Relaxed point defects in In4S5Se (Imma)

Each is one defect in a periodic cell, named by the atoms that it adds and removes. Nearby atoms may have rearranged, and its site needn't be the most stable one. Unless it was free, the lattice is the bulk crystal's, which may come from another functional.

In in place of one S atom (In33S39Se8, charge -2, atomic moments summing to 0.6 μB), relaxed in r2SCAN:
80
Lattice="-7.733 -7.6822 0 7.733 -7.6822 0 -3.8665 -3.8411 16.3853" pbc="T T T"
In 0.02 -11.619 0.016
S -1.911 -9.659 0.016
S 1.837 -9.652 0.128
In 0.025 -7.788 0.131
S 1.895 -5.792 0.07
S 5.814 -5.83 0.118
In -0.055 -0.106 0.089
S -5.898 -5.912 0.173
S -1.844 -5.917 0.177
In -3.895 -9.6 1.479
In 3.865 -9.608 1.52
Se -0.029 -11.552 2.686
In 1.824 -5.756 2.706
Se -0.003 -3.817 2.651
In -1.828 -13.499 2.754
In 1.775 -13.519 2.765
Se -7.781 -7.801 2.754
Se 0.036 -7.734 2.799
In -1.793 -5.794 2.775
S -3.868 -11.685 2.866
S -3.88 -7.544 2.901
S 3.857 -7.522 2.902
S -3.868 -4.033 2.875
S -2.109 -13.423 5.397
S -5.623 -5.739 5.392
S -2.131 -5.733 5.388
S 2.135 -5.724 5.361
In -3.858 -11.334 5.458
In 3.878 -11.318 5.452
In -3.882 -7.787 5.541
In 3.874 -7.776 5.55
S -5.715 -9.569 5.607
S -2.031 -9.552 5.601
S 2.036 -9.554 5.612
S 5.722 -9.544 5.623
In 0.002 -13.438 6.733
In 0.015 -5.749 6.653
S -3.84 -11.433 8.064
S 0.004 -11.405 8.138
S 3.881 -11.411 8.064
In -5.795 -9.649 8.135
In -1.932 -9.552 8.142
S -7.733 -11.481 8.153
In -9.654 -9.597 8.167
In 1.943 -9.561 8.154
S -7.703 -7.75 8.212
S -3.866 -7.711 8.157
S 0.008 -7.711 8.153
S 3.871 -7.709 8.174
In -3.881 -13.353 9.638
In -3.775 -5.669 9.596
S -5.786 -9.742 10.628
S -9.559 -9.691 10.664
S 1.824 -9.574 10.675
S -1.854 -9.532 10.668
S 1.86 -13.285 10.829
In -0.05 -11.34 10.811
In -7.61 -7.842 10.842
In 0.009 -7.794 10.834
S -1.79 -13.33 10.866
In -7.698 -11.399 10.86
S -5.974 -13.456 10.993
S -1.723 -5.757 10.987
S 0.054 -11.463 13.432
In -0.031 -15.15 13.549
In 2.099 -13.257 13.461
S -7.714 -11.777 13.537
S -0.043 -7.523 13.503
In -2.094 -13.412 13.627
In -5.729 -13.462 13.713
Se -3.876 -7.713 13.726
In -2.014 -5.799 13.691
Se -4.046 -15.474 13.779
Se -3.882 -11.524 13.832
Se -3.767 -3.791 13.799
In 0.02 -9.551 14.929
In -7.726 -9.699 15.032
S -5.813 -5.818 16.346
In -3.947 -7.766 16.366
S -2.001 -5.833 16.366

Se in place of one In atom (In31S40Se9, charge +1), relaxed in r2SCAN:
80
Lattice="-7.733 -7.6822 0 7.733 -7.6822 0 -3.8665 -3.8411 16.3853" pbc="T T T"
S -1.821 -13.554 0.042
In -0.004 -11.505 0.01
S -5.912 -5.873 0.042
S -1.93 -5.742 0.054
S 1.928 -5.74 0.054
In -3.88 -9.571 1.483
In 3.877 -9.573 1.48
Se -0.004 -11.54 2.641
Se 0.001 -7.698 2.628
Se 0.001 -3.821 2.628
Se -7.731 -7.749 2.68
In -1.836 -5.756 2.726
In 1.838 -5.757 2.725
In -1.829 -13.478 2.753
In 1.826 -13.474 2.759
S -3.859 -11.671 2.835
S -3.873 -3.988 2.837
S -3.871 -7.515 2.881
S 3.868 -7.519 2.881
S -2.117 -13.444 5.376
S -5.613 -5.759 5.379
S -2.119 -5.754 5.366
S 2.12 -5.754 5.366
In -3.862 -11.378 5.517
In 3.867 -11.375 5.519
In -3.858 -7.817 5.545
In 3.859 -7.816 5.546
S -5.691 -9.598 5.644
S 2.033 -9.598 5.65
S 5.695 -9.594 5.648
S -2.032 -9.6 5.65
In 0 -13.447 6.711
In 0.001 -5.766 6.7
S -7.732 -11.463 8.191
S -3.866 -11.465 8.175
S 0.002 -11.463 8.198
S 3.866 -11.462 8.178
In -5.8 -9.606 8.188
In -1.932 -9.603 8.192
In 1.934 -9.6 8.194
S -7.731 -7.744 8.205
S -3.867 -7.745 8.186
S 0.001 -7.741 8.204
S 3.866 -7.744 8.189
In -1.932 -1.92 8.192
In -3.867 -13.441 9.679
In -3.868 -5.76 9.672
S -9.56 -9.613 10.736
S -5.897 -9.61 10.733
S -1.836 -9.61 10.734
S 1.829 -9.61 10.738
In -7.725 -11.392 10.832
In -0.006 -11.391 10.837
In -7.731 -7.833 10.864
In -0.005 -7.833 10.863
S -5.987 -13.455 11.013
S -1.748 -13.454 11.015
S 1.747 -13.447 11.007
S -1.749 -5.766 11.007
S 0.004 -15.22 13.543
S -7.739 -11.689 13.498
S 0.002 -11.689 13.503
S -0.01 -7.537 13.544
In -5.7 -5.728 13.635
In -2.039 -5.733 13.629
In -2.03 -13.452 13.653
In -5.709 -13.449 13.654
Se -3.869 -11.512 13.75
Se 3.866 -11.453 13.703
Se -3.872 -7.663 13.747
Se -3.872 -15.38 13.761
In -7.748 -9.637 14.898
In 0.014 -9.635 14.901
S -5.795 -13.458 16.326
S -1.941 -13.46 16.325
S 2.04 -13.329 16.341
S -2.041 -5.65 16.341
Se -11.591 -11.515 16.38
In -3.866 -11.517 16.381
In -3.872 -7.685 16.38

Se in place of one In atom (In31S40Se9, charge -1), loosely relaxed in r2SCAN:
80
Lattice="-7.733 -7.6822 0 7.733 -7.6822 0 -3.8665 -3.8411 16.3853" pbc="T T T"
S -1.885 -13.441 0.019
In -0.005 -11.539 0.034
S 1.958 -9.625 0.023
In 0.007 -7.682 0.041
S -1.883 -5.78 0.016
S 1.873 -13.479 0.059
S 1.879 -5.738 0.055
In -3.862 -9.597 1.45
Se 3.229 -9.624 1.92
Se -7.774 -7.728 2.618
Se -0.043 -3.799 2.609
In -1.855 -13.453 2.687
In 1.791 -13.53 2.744
Se -0.021 -11.542 2.673
Se -0.019 -7.674 2.677
In -1.849 -5.758 2.678
In 1.798 -5.679 2.742
S -3.95 -4.155 2.849
S -3.864 -11.629 2.881
S -3.861 -7.563 2.88
S 3.793 -7.357 2.867
S -2.123 -13.435 5.384
S -5.651 -5.795 5.415
S -2.128 -5.756 5.375
S 2.086 -5.716 5.415
In -3.849 -11.377 5.528
In 3.82 -11.41 5.482
In -3.854 -7.809 5.531
In 3.826 -7.787 5.477
S 2.01 -9.6 5.634
S 5.64 -9.605 5.621
S -5.684 -9.594 5.663
S -2.023 -9.59 5.681
In -0.026 -13.45 6.726
In -0.027 -5.746 6.717
S -3.858 -11.459 8.192
S 0 -11.464 8.215
S 3.86 -11.469 8.158
S -7.751 -11.446 8.203
In -5.802 -9.603 8.19
In -1.929 -9.596 8.215
In 1.929 -9.601 8.167
In 5.777 -9.599 8.167
S -7.748 -7.755 8.208
S -3.863 -7.741 8.192
S 0.003 -7.735 8.207
S 3.859 -7.733 8.155
In -3.848 -13.452 9.676
In -3.851 -5.75 9.686
S -9.571 -9.601 10.716
S -5.898 -9.613 10.723
S -1.8 -9.605 10.745
S 1.863 -9.593 10.704
In -7.739 -11.384 10.861
In 0.039 -11.381 10.871
In -7.73 -7.834 10.866
In 0.03 -7.819 10.866
S 1.762 -13.45 11.001
S -5.951 -13.441 11.013
S -1.725 -13.445 10.995
S -1.709 -5.763 10.975
S 0.058 -15.243 13.492
S -7.664 -11.672 13.501
S 0.063 -11.66 13.495
S 0.073 -7.538 13.504
Se -3.746 -7.739 13.618
In -5.553 -5.764 13.65
Se -3.746 -3.794 13.625
In -1.91 -13.459 13.65
In -5.636 -13.446 13.667
In -1.967 -5.766 13.655
Se -3.775 -15.367 13.774
Se -3.761 -11.539 13.783
In -7.761 -9.605 14.936
In -0.023 -9.614 14.932
S -5.666 -5.768 16.162
S -5.743 -13.443 16.325
In -3.918 -7.627 16.295
S -1.93 -5.767 16.296
In -3.92 -3.912 16.303

Se in place of one In atom (In31S40Se9, charge -3), relaxed in r2SCAN:
80
Lattice="-7.733 -7.6822 0 7.733 -7.6822 0 -3.8665 -3.8411 16.3853" pbc="T T T"
S 1.873 -13.473 0.007
S -1.872 -5.787 0.003
In -3.858 -9.588 1.418
Se -0.034 -15.383 2.595
Se 0.024 -11.479 2.607
Se 3.862 -9.652 2.619
Se 0.029 -7.704 2.597
Se -0.028 -3.795 2.609
In 1.802 -13.502 2.718
In -1.824 -13.365 2.672
In -1.809 -5.82 2.7
In 1.814 -5.684 2.69
S -3.868 -11.577 2.879
S -3.867 -7.604 2.889
S 3.862 -7.219 2.868
S -3.869 -4.291 2.961
S -2.09 -13.426 5.415
In 3.873 -7.854 5.354
S -5.657 -5.833 5.444
S -2.08 -5.832 5.439
S 2.09 -5.743 5.419
In 3.87 -11.454 5.489
In -3.866 -11.425 5.542
In -3.865 -7.838 5.532
S -5.692 -9.626 5.683
S -2.042 -9.628 5.688
S 2.05 -9.631 5.661
S 5.688 -9.631 5.667
In -0.018 -13.462 6.747
In 0.012 -5.772 6.742
S 3.867 -7.72 8.133
S -7.746 -11.464 8.222
S -3.867 -11.472 8.218
S 0.006 -11.471 8.23
S 3.864 -11.498 8.175
In -5.81 -9.62 8.211
In -1.93 -9.625 8.215
In 1.955 -9.596 8.173
In 5.768 -9.589 8.182
S -7.741 -7.76 8.242
S -3.87 -7.771 8.214
S 0.002 -7.762 8.224
In -3.856 -13.481 9.685
In -3.87 -5.77 9.69
S -9.598 -9.615 10.719
S -5.923 -9.619 10.742
S -1.808 -9.609 10.745
S 1.871 -9.607 10.711
In -7.763 -11.397 10.866
In 0.035 -11.386 10.878
In -7.762 -7.839 10.903
In 0.034 -7.832 10.873
S -5.99 -13.451 10.978
S 1.748 -13.456 11.008
S -1.742 -13.445 11.005
S -1.736 -5.778 10.981
S 0 -15.217 13.489
S -7.734 -11.668 13.493
S 0.01 -11.653 13.478
S 0.009 -7.528 13.493
Se -3.916 -15.408 13.62
Se -3.935 -11.443 13.601
Se -3.805 -7.733 13.617
Se -3.791 -3.765 13.596
In -5.69 -13.435 13.664
In -2.102 -13.417 13.683
In -2.032 -5.758 13.669
In -5.619 -5.745 13.686
In -7.735 -9.579 14.921
In 0.003 -9.614 14.924
S -1.987 -13.403 16.192
S -5.735 -5.73 16.195
In -3.729 -15.267 16.307
S -5.759 -13.422 16.294
In -3.753 -11.553 16.29
In 3.763 -11.557 16.285
In -3.988 -7.589 16.306
S -1.964 -5.743 16.298
S -5.724 -17.212 16.372
S -2.001 -9.526 16.376

Se in place of one In atom (In31S40Se9, charge -2, atomic moments summing to 0.6 μB), loosely relaxed in r2SCAN:
80
Lattice="-7.733 -7.6822 0 7.733 -7.6822 0 -3.8665 -3.8411 16.3853" pbc="T T T"
S 1.876 -13.488 0.022
S -1.861 -13.394 0.004
S -1.866 -5.801 0.006
S 1.88 -5.707 0.019
In -3.857 -9.597 1.422
Se 3.699 -9.638 2.404
Se 0.021 -11.5 2.628
Se -7.77 -7.725 2.606
Se 0.029 -7.706 2.625
Se -0.031 -3.8 2.611
In 1.792 -13.522 2.709
In -1.819 -13.394 2.677
In -1.807 -5.816 2.682
In 1.808 -5.686 2.702
S -3.863 -11.608 2.883
S -3.864 -7.588 2.886
S 3.847 -7.272 2.913
S -3.887 -4.26 2.924
S -2.097 -13.415 5.412
S -5.65 -5.81 5.426
S -2.099 -5.798 5.414
S 2.086 -5.721 5.425
In -3.863 -11.393 5.533
In 3.853 -11.446 5.509
In -3.864 -7.822 5.531
In 3.853 -7.773 5.486
S 2.047 -9.61 5.647
S 5.659 -9.609 5.635
S -5.692 -9.606 5.681
S -2.036 -9.606 5.685
In -0.011 -13.451 6.741
In -0.008 -5.762 6.739
S -7.75 -11.453 8.211
S -3.865 -11.46 8.203
S 0.007 -11.463 8.221
S 3.863 -11.483 8.17
In -5.805 -9.605 8.209
In -1.929 -9.606 8.212
In 1.939 -9.606 8.171
In 5.782 -9.601 8.168
S -7.749 -7.757 8.219
S -3.869 -7.752 8.204
S 0.009 -7.752 8.214
S 3.865 -7.729 8.162
In -3.857 -13.453 9.692
In -3.866 -5.763 9.697
S -9.598 -9.611 10.708
S -5.919 -9.611 10.734
S -1.808 -9.601 10.735
S 1.864 -9.602 10.705
In -7.76 -11.387 10.868
In 0.03 -11.383 10.88
In -7.762 -7.835 10.886
In 0.032 -7.825 10.875
S 1.746 -13.453 10.998
S -5.986 -13.442 10.982
S -1.738 -13.444 11
S -1.73 -5.769 10.977
S 0.012 -15.226 13.483
S -7.722 -11.674 13.495
S 0.021 -11.663 13.482
S 0.021 -7.531 13.496
Se -3.892 -15.407 13.647
Se -3.893 -11.469 13.642
Se -3.787 -7.75 13.611
Se -3.785 -3.772 13.603
In -5.678 -13.438 13.67
In -2.06 -13.438 13.692
In -5.601 -5.76 13.673
In -2.026 -5.763 13.669
In -7.734 -9.589 14.924
In 0.004 -9.618 14.924
S -1.968 -13.433 16.234
S -5.723 -5.756 16.183
In -3.747 -15.297 16.327
S -5.748 -13.436 16.308
In -3.75 -11.568 16.322
In 3.766 -11.581 16.288
In -3.97 -7.611 16.296
S -1.957 -5.757 16.303

Se in place of one S atom (In32S39Se9, charge +2), relaxed in r2SCAN:
80
Lattice="-7.733 -7.6822 0 7.733 -7.6822 0 -3.8665 -3.8411 16.3853" pbc="T T T"
In 0.002 -7.66 0.019
S -1.875 -1.909 0.011
S 1.897 -1.906 0.029
In -0.013 -15.339 0.051
S -1.877 -13.41 0.064
S 1.898 -13.449 0.08
S -1.881 -5.759 0.096
S 1.916 -5.764 0.073
In 0.02 -3.853 0.054
In -3.827 -9.58 1.492
In 3.844 -9.548 1.45
Se -0.018 -15.352 2.709
In 1.833 -13.454 2.723
In -1.817 -13.378 2.71
Se 0.043 -11.481 2.654
Se 0.015 -7.689 2.69
In 1.845 -5.755 2.733
Se 0.013 -3.822 2.704
In -1.81 -5.76 2.761
S -3.865 -3.976 2.808
S -3.857 -11.648 2.897
S -3.851 -7.508 2.909
S 3.889 -7.496 2.869
In 3.769 -11.321 5.325
S -2.126 -13.417 5.377
S -5.583 -5.717 5.425
S 2.115 -5.726 5.404
In -3.895 -11.351 5.516
S 1.988 -9.506 5.465
In -3.856 -7.811 5.52
In 3.924 -7.765 5.467
S -2.182 -5.697 5.453
S -5.72 -9.563 5.679
S -2.041 -9.59 5.69
S 5.623 -9.669 5.753
In -0.012 -13.458 6.67
In -0.009 -5.629 6.667
In 1.628 -9.279 7.874
S -0.025 -11.421 8.104
S 3.794 -7.719 8.126
S -3.921 -11.461 8.211
In -2.018 -9.685 8.225
In -5.882 -9.602 8.207
S -3.881 -7.809 8.227
In -1.949 -17.165 8.273
S -0.018 -15.376 8.251
S -7.82 -11.429 8.274
S -0.155 -7.605 8.26
Se 3.608 -11.421 8.652
In -3.857 -13.458 9.674
In -3.904 -6.051 9.888
S 2.45 -10.194 10.153
In 0.178 -11.568 10.716
S -9.575 -9.586 10.8
S -5.889 -9.615 10.758
S -1.481 -9.64 10.75
In -7.711 -11.351 10.933
In -0.174 -7.544 10.926
S -5.987 -13.507 11.018
S -1.745 -13.44 10.985
In -7.754 -7.861 10.977
S 1.728 -13.595 11.127
S -1.82 -5.674 11.132
S 0.065 -11.65 13.439
S -7.714 -11.681 13.549
S 0.032 -7.532 13.54
S -0.007 -15.206 13.59
Se -3.833 -15.359 13.723
In -5.672 -13.441 13.724
In -2.023 -13.381 13.653
Se -3.874 -11.473 13.732
Se 3.864 -11.503 13.785
Se -3.836 -7.691 13.792
In -5.7 -5.769 13.795
In -2.021 -5.739 13.82
In 0.016 -9.634 14.93
In -7.719 -9.605 14.971
S -1.963 -13.396 16.31
In -3.817 -15.35 16.379
S -5.734 -13.434 16.361

Se in place of one S atom (In32S39Se9, charge +4), relaxed in r2SCAN:
80
Lattice="-7.733 -7.6822 0 7.733 -7.6822 0 -3.8665 -3.8411 16.3853" pbc="T T T"
In 0.015 -11.532 0.01
In -0.004 -7.67 0.002
S -1.887 -5.779 0.043
S 1.887 -5.764 0.046
In -0.005 -3.872 0.034
S -1.875 -1.914 0.006
S 1.871 -1.923 0.031
In -0.007 -15.336 0.054
S 1.888 -13.456 0.064
S -1.887 -13.438 0.065
In 3.837 -9.553 1.435
In -3.842 -9.599 1.481
Se -0.02 -15.362 2.717
In 1.811 -13.454 2.715
In -1.819 -13.391 2.71
Se 0.025 -11.486 2.668
Se 0.015 -7.703 2.676
In -1.813 -5.797 2.7
In 1.82 -5.747 2.701
Se -0.019 -3.837 2.685
S 3.866 -7.489 2.838
S -3.869 -3.998 2.755
S -3.868 -11.662 2.889
S -3.866 -7.511 2.879
In 3.876 -11.357 5.232
S -2.132 -13.412 5.396
In 3.868 -7.77 5.391
S -5.556 -5.709 5.431
S -2.176 -5.714 5.425
S 2.125 -5.735 5.393
In -3.874 -11.352 5.485
In -3.873 -7.814 5.454
S 2.055 -9.617 5.55
S 5.687 -9.61 5.555
S -5.717 -9.574 5.67
S -2.031 -9.571 5.669
In 0.002 -13.348 6.621
In -0.006 -5.664 6.622
In -1.715 -16.968 7.961
In 1.711 -9.29 7.952
S 3.867 -7.76 8.09
S -7.83 -11.411 8.205
S -3.874 -11.433 8.218
S 0.084 -11.41 8.199
In -5.811 -9.63 8.178
In -1.934 -9.629 8.175
S -3.87 -7.774 8.23
S -7.637 -7.605 8.27
S -0.096 -7.608 8.266
In -3.87 -13.472 9.601
Se 3.878 -10.954 9.667
In -3.858 -6.246 10.065
S -9.855 -9.855 10.52
S 2.134 -9.858 10.499
S -6.129 -9.605 10.74
S -1.594 -9.6 10.736
In -0.01 -11.542 10.838
In -7.721 -11.541 10.852
S -5.954 -13.524 10.99
S -1.775 -13.522 10.981
In -7.647 -7.646 10.959
In -0.08 -7.638 10.96
S 1.764 -13.458 11.13
S -1.76 -5.774 11.145
S -0.04 -15.241 13.534
S -7.739 -11.703 13.483
S 0.013 -11.695 13.473
S 0.04 -7.557 13.539
Se -3.863 -15.388 13.732
In -5.679 -13.45 13.746
In -2.057 -13.44 13.721
Se -3.875 -11.507 13.704
Se -3.865 -7.682 13.749
Se 3.872 -11.505 13.768
In -5.7 -5.747 13.83
In -2.024 -5.752 13.853
In -7.743 -9.647 14.941
In 0.009 -9.644 14.945
S -1.989 -13.427 16.326
S -5.746 -13.439 16.356

S in place of one In atom (In31S41Se8, charge +1), loosely relaxed in r2SCAN:
80
Lattice="-7.733 -7.6822 0 7.733 -7.6822 0 -3.8665 -3.8411 16.3853" pbc="T T T"
In -0.192 -11.632 0.032
In -7.561 -7.602 0.033
In -0.2 -7.589 0.031
In 0.191 -3.95 0.022
S 1.922 -13.376 0.062
S 1.929 -5.855 0.059
S 5.803 -5.851 0.064
S -1.933 -5.684 0.061
S 3.916 -9.608 1.084
In -3.868 -9.608 1.51
Se -0.011 -11.515 2.623
Se -7.732 -7.705 2.631
Se -0.009 -7.701 2.623
Se -0.002 -3.835 2.618
In -1.88 -13.456 2.787
In 1.866 -13.448 2.783
In -1.883 -5.769 2.785
In 1.871 -5.764 2.783
S -3.871 -11.64 2.898
S -3.871 -7.576 2.894
S 3.859 -7.409 2.882
S -3.877 -4.126 2.876
S -2.117 -13.426 5.417
In 3.856 -11.379 5.448
S -5.635 -5.784 5.412
S -2.113 -5.787 5.414
S 2.097 -5.742 5.413
In 3.858 -7.828 5.461
In -3.877 -11.375 5.561
S 2.018 -9.606 5.622
S 5.693 -9.608 5.623
In -3.873 -7.83 5.559
S -5.713 -9.603 5.669
S -2.041 -9.604 5.676
In -0.009 -13.452 6.732
In -0.009 -5.767 6.734
S 3.853 -11.47 8.141
S 3.852 -7.748 8.147
S -7.756 -11.464 8.219
S -3.88 -11.458 8.21
S -0.007 -11.455 8.199
In -5.819 -9.613 8.204
In -1.949 -9.6 8.212
In 1.935 -9.605 8.16
In 5.764 -9.619 8.162
S -7.757 -7.767 8.202
S -3.88 -7.758 8.207
S -0.004 -7.755 8.219
In -3.89 -13.471 9.648
In -3.848 -5.744 9.646
S -9.61 -9.621 10.722
S -5.932 -9.614 10.749
S 1.856 -9.608 10.718
In -7.769 -11.386 10.846
In 0.015 -11.375 10.811
S -1.825 -9.604 10.756
In -7.776 -7.852 10.818
In 0.019 -7.84 10.846
S -5.981 -13.452 11.021
S 1.743 -13.455 10.955
S -1.756 -13.45 10.969
S -1.757 -5.772 11.02
S -0.001 -15.225 13.475
S -7.73 -11.678 13.51
S 0.01 -11.679 13.47
S 0.012 -7.544 13.509
In -5.731 -5.777 13.525
In -5.701 -13.453 13.63
In -1.976 -13.447 13.559
In -2.009 -5.768 13.643
Se -3.81 -15.357 13.818
Se -3.814 -11.544 13.818
Se 3.828 -11.548 13.809
Se -3.896 -7.679 13.802
In -7.74 -9.611 14.898
In 0 -9.613 14.893
S -5.79 -13.452 16.31
S 1.678 -13.44 16.311
S -1.948 -5.771 16.312
S -1.602 -13.457 16.366

S in place of one In atom (In31S41Se8, charge -1), loosely relaxed in r2SCAN:
80
Lattice="-7.733 -7.6822 0 7.733 -7.6822 0 -3.8665 -3.8411 16.3853" pbc="T T T"
S -1.902 -13.482 0.033
In -0.061 -11.597 0.035
S 2.033 -9.861 0.116
In 0.063 -7.745 0.091
S -5.878 -5.84 0.054
S 1.886 -5.759 0.065
In -3.856 -9.55 1.451
S 3.116 -9.88 1.888
Se -7.779 -7.756 2.643
In -1.808 -5.799 2.624
Se -0.04 -3.832 2.6
In -1.901 -13.484 2.732
In 1.731 -13.529 2.734
Se -0.083 -11.564 2.68
Se 0.037 -7.708 2.701
S -4.04 -4.092 2.695
In 1.864 -5.677 2.757
S -3.868 -11.554 2.889
S -3.858 -7.495 2.872
S 3.819 -7.317 2.897
S -2.156 -5.702 5.313
S -2.112 -13.393 5.428
In 3.823 -7.754 5.424
S -5.639 -5.751 5.397
S 2.071 -5.675 5.433
In 3.793 -11.364 5.484
In -3.843 -11.347 5.523
In -3.849 -7.777 5.534
S 1.991 -9.568 5.625
S 5.629 -9.59 5.603
S -5.68 -9.561 5.659
S -2.018 -9.555 5.686
In -0.012 -13.404 6.734
In -0.054 -5.706 6.694
S 3.86 -7.712 8.13
S -7.759 -11.42 8.198
S -3.855 -11.433 8.191
S 0.009 -11.43 8.229
S 3.849 -11.446 8.164
In -5.801 -9.583 8.182
In -1.929 -9.568 8.22
In 1.927 -9.558 8.164
In 5.768 -9.579 8.154
S -7.745 -7.734 8.191
S -3.862 -7.71 8.193
S -0.008 -7.693 8.2
In -3.845 -13.442 9.66
In -3.849 -5.726 9.692
S -9.57 -9.582 10.706
S -5.893 -9.6 10.713
S 1.862 -9.565 10.703
S -1.796 -9.585 10.752
In -7.723 -7.82 10.84
In -7.738 -11.367 10.857
In 0.044 -11.364 10.885
In 0.03 -7.795 10.866
S -5.938 -13.418 11.017
S -1.723 -13.44 10.991
S 1.765 -13.438 11.007
S -1.704 -5.744 10.981
S 0.084 -15.275 13.483
S -7.649 -11.677 13.499
S 0.071 -11.684 13.504
S 0.077 -7.545 13.51
In -1.875 -13.547 13.642
Se -3.741 -7.749 13.616
Se -3.742 -3.807 13.648
In -5.624 -13.447 13.666
In -5.544 -5.77 13.666
In -1.955 -5.774 13.667
Se -3.794 -15.391 13.769
Se -3.679 -11.606 13.849
In -0.024 -9.628 14.932
In -7.77 -9.626 14.951
S -5.686 -5.805 16.184
S -5.736 -13.45 16.326
In -3.918 -7.654 16.288
S -1.93 -5.783 16.304
In -3.934 -3.953 16.331
S -5.725 -9.669 16.372

S in place of one In atom (In31S41Se8, charge -3), loosely relaxed in r2SCAN:
80
Lattice="-7.733 -7.6822 0 7.733 -7.6822 0 -3.8665 -3.8411 16.3853" pbc="T T T"
S 1.879 -13.442 0.017
S -1.877 -5.757 0.015
In -3.861 -9.548 1.422
Se -0.038 -15.37 2.595
Se -0.006 -11.476 2.615
S 3.862 -9.97 2.585
Se 0.038 -7.688 2.595
Se 0.005 -3.796 2.616
In 1.779 -13.481 2.728
In -1.866 -13.375 2.663
In -1.782 -5.8 2.715
In 1.863 -5.693 2.671
S 3.865 -7.259 2.766
S -3.867 -11.538 2.873
S -3.866 -7.558 2.9
S -3.867 -4.253 3.06
In 3.87 -7.934 5.202
S -2.108 -13.456 5.397
S 2.109 -5.774 5.397
In -3.868 -11.45 5.542
In -3.862 -7.861 5.528
S -5.667 -5.861 5.461
S -2.066 -5.864 5.458
In 3.869 -11.514 5.604
S 2.046 -9.666 5.647
S 5.689 -9.666 5.653
S -5.69 -9.642 5.687
S -2.043 -9.647 5.691
In -0.044 -13.466 6.737
In 0.042 -5.78 6.733
S 3.868 -7.717 8.094
S -7.754 -11.465 8.212
S -3.87 -11.484 8.22
S 0.017 -11.469 8.219
S 3.863 -11.488 8.221
In -5.813 -9.628 8.212
In -1.931 -9.641 8.217
In 1.958 -9.559 8.162
In 5.768 -9.56 8.17
S -7.743 -7.759 8.24
S -3.87 -7.781 8.214
S 0.002 -7.764 8.224
In -3.856 -13.506 9.679
In -3.873 -5.791 9.704
S -9.601 -9.613 10.712
S -5.926 -9.615 10.742
S -1.806 -9.61 10.744
S 1.869 -9.606 10.704
In -7.765 -11.394 10.857
In 0.036 -11.389 10.866
In -7.768 -7.835 10.908
In 0.036 -7.83 10.88
S -5.989 -13.45 10.976
S 1.746 -13.456 11.016
S -1.744 -13.445 11.005
S -1.734 -5.777 10.983
S -0.002 -15.203 13.494
S -7.735 -11.655 13.491
S 0.01 -11.643 13.473
S 0.01 -7.515 13.495
Se -3.909 -15.387 13.635
Se -3.934 -11.423 13.601
Se 3.943 -11.429 13.597
Se -3.814 -7.713 13.633
In -5.687 -13.417 13.665
In -2.101 -13.397 13.698
In -5.622 -5.722 13.703
In -2.035 -5.744 13.672
In -7.734 -9.565 14.924
In 0.005 -9.605 14.926
S -1.99 -13.373 16.209
S -5.733 -5.698 16.213
In -3.728 -15.236 16.323
S -5.764 -13.393 16.295
In -3.758 -11.528 16.29
In 3.765 -11.529 16.287
In -3.994 -7.56 16.322
S -1.962 -5.714 16.299
S -5.721 -17.187 16.364
S -2.004 -9.502 16.365

S in place of one In atom (In31S41Se8, charge -2, atomic moments summing to 0.6 μB), loosely relaxed in r2SCAN:
80
Lattice="-7.733 -7.6822 0 7.733 -7.6822 0 -3.8665 -3.8411 16.3853" pbc="T T T"
S 1.885 -13.475 0.046
S -1.857 -13.396 0.004
S -1.863 -5.78 0.004
S 1.886 -5.703 0.014
In -3.847 -9.565 1.429
S 3.556 -10.046 2.276
Se -0.012 -11.536 2.637
Se -7.792 -7.756 2.615
Se 0.04 -7.72 2.628
Se 0.01 -3.82 2.611
In 1.738 -13.553 2.739
In -1.875 -13.438 2.679
In -1.764 -5.813 2.664
In 1.868 -5.724 2.699
S -3.859 -11.567 2.882
S -3.865 -7.54 2.895
S 3.85 -7.327 2.865
S -3.906 -4.237 2.966
S -2.104 -13.416 5.415
In 3.845 -7.798 5.378
S -5.654 -5.811 5.444
S -2.111 -5.786 5.402
S 2.089 -5.718 5.418
In -3.854 -11.392 5.523
In -3.859 -7.821 5.535
In 3.836 -11.457 5.607
S 2.039 -9.622 5.649
S 5.644 -9.625 5.639
S -5.688 -9.601 5.677
S -2.03 -9.597 5.685
In -0.029 -13.431 6.745
In -0.005 -5.744 6.72
S 3.865 -7.716 8.124
In -1.952 -17.246 8.172
S -3.867 -11.457 8.199
S 3.858 -11.458 8.22
S -7.758 -11.441 8.203
S 0.009 -11.443 8.226
In -5.808 -9.606 8.201
In -1.936 -9.602 8.212
In 1.932 -9.557 8.171
S -7.743 -7.742 8.217
S -3.872 -7.742 8.204
S -0.007 -7.73 8.209
In -3.854 -13.46 9.678
In -3.867 -5.767 9.711
S -9.592 -9.596 10.712
S -5.909 -9.6 10.727
S -1.809 -9.59 10.734
S 1.854 -9.581 10.703
In -7.753 -11.373 10.863
In 0.028 -11.373 10.884
In -7.754 -7.822 10.884
In 0.025 -7.804 10.874
S -5.979 -13.428 10.978
S -1.737 -13.438 10.995
S 1.747 -13.447 11.007
S -1.723 -5.756 10.976
S 0.016 -15.22 13.488
S -7.707 -11.661 13.489
S 0.026 -11.661 13.483
S 0.031 -7.522 13.496
Se -3.778 -7.737 13.611
Se -3.77 -3.766 13.603
Se -3.887 -15.405 13.654
In -5.665 -13.43 13.665
In -2.046 -13.448 13.701
Se -3.87 -11.468 13.651
In -2.008 -5.754 13.671
In -5.594 -5.75 13.687
In -7.738 -9.583 14.931
In 0.01 -9.615 14.925
S -5.698 -5.744 16.199
In -3.76 -15.297 16.339
S -5.744 -13.422 16.308
S -1.973 -13.437 16.25
In -3.749 -11.563 16.331
In 3.784 -11.576 16.294
In -3.949 -7.6 16.301
S -1.938 -5.743 16.304
